Relaxed crystal structures

SrIBr2 (C2/m), relaxed in r2SCAN+rVV10:
{"group": "C2/m", "cell": {"a": 19.137, "b": 4.605, "c": 8.017, "beta": 110.35}, "sites": [["Sr", "4i", 0.2242, 0, 0.2211], ["I", "4i", 0.039, 0, 0.1778], ["Br", "4i", 0.1781, 0, 0.5606], ["Br", "4i", 0.3398, 0, 0.0367]]}

Ca2H3I (P-3m1), relaxed in r2SCAN+rVV10:
{"group": "P-3m1", "cell": {"a": 3.972, "c": 7.215}, "sites": [["Ca", "2d", "1/3", "2/3", 0.1731], ["H", "1a", 0, 0, 0], ["H", "2d", "1/3", "2/3", 0.858], ["I", "1b", 0, 0, 0.5]]}

CaSbO2I (Cmcm), relaxed in r2SCAN+rVV10:
{"group": "Cmcm", "cell": {"a": 5.637, "b": 13.033, "c": 5.478}, "sites": [["Ca", "4c", 0, 0.0915, 0.25], ["Sb", "4c", 0, 0.427, 0.25], ["O", "8e", 0.2703, 0, 0], ["I", "4c", 0, 0.7576, 0.25]]}

Ca2OI2 (Ibam), relaxed in r2SCAN+rVV10:
{"group": "Ibam", "cell": {"a": 8.111, "b": 11.922, "c": 6.002}, "sites": [["Ca", "8j", 0.1539, 0.0874, 0], ["O", "4a", 0, 0, 0.25], ["I", "8j", 0.1561, 0.3548, 0]]}

CaSbO2I (P21/m), relaxed in r2SCANh:
{"group": "P2_1/m", "cell": {"a": 7.607, "b": 4.104, "c": 7.308, "beta": 104.03}, "sites": [["Ca", "2e", 0.9207, 0.25, 0.1589], ["Sb", "2e", 0.4059, 0.25, 0.1411], ["O", "2e", 0.154, 0.25, 0.9874], ["O", "2e", 0.5905, 0.25, 0.9721], ["I", "2e", 0.7961, 0.25, 0.5617]]}
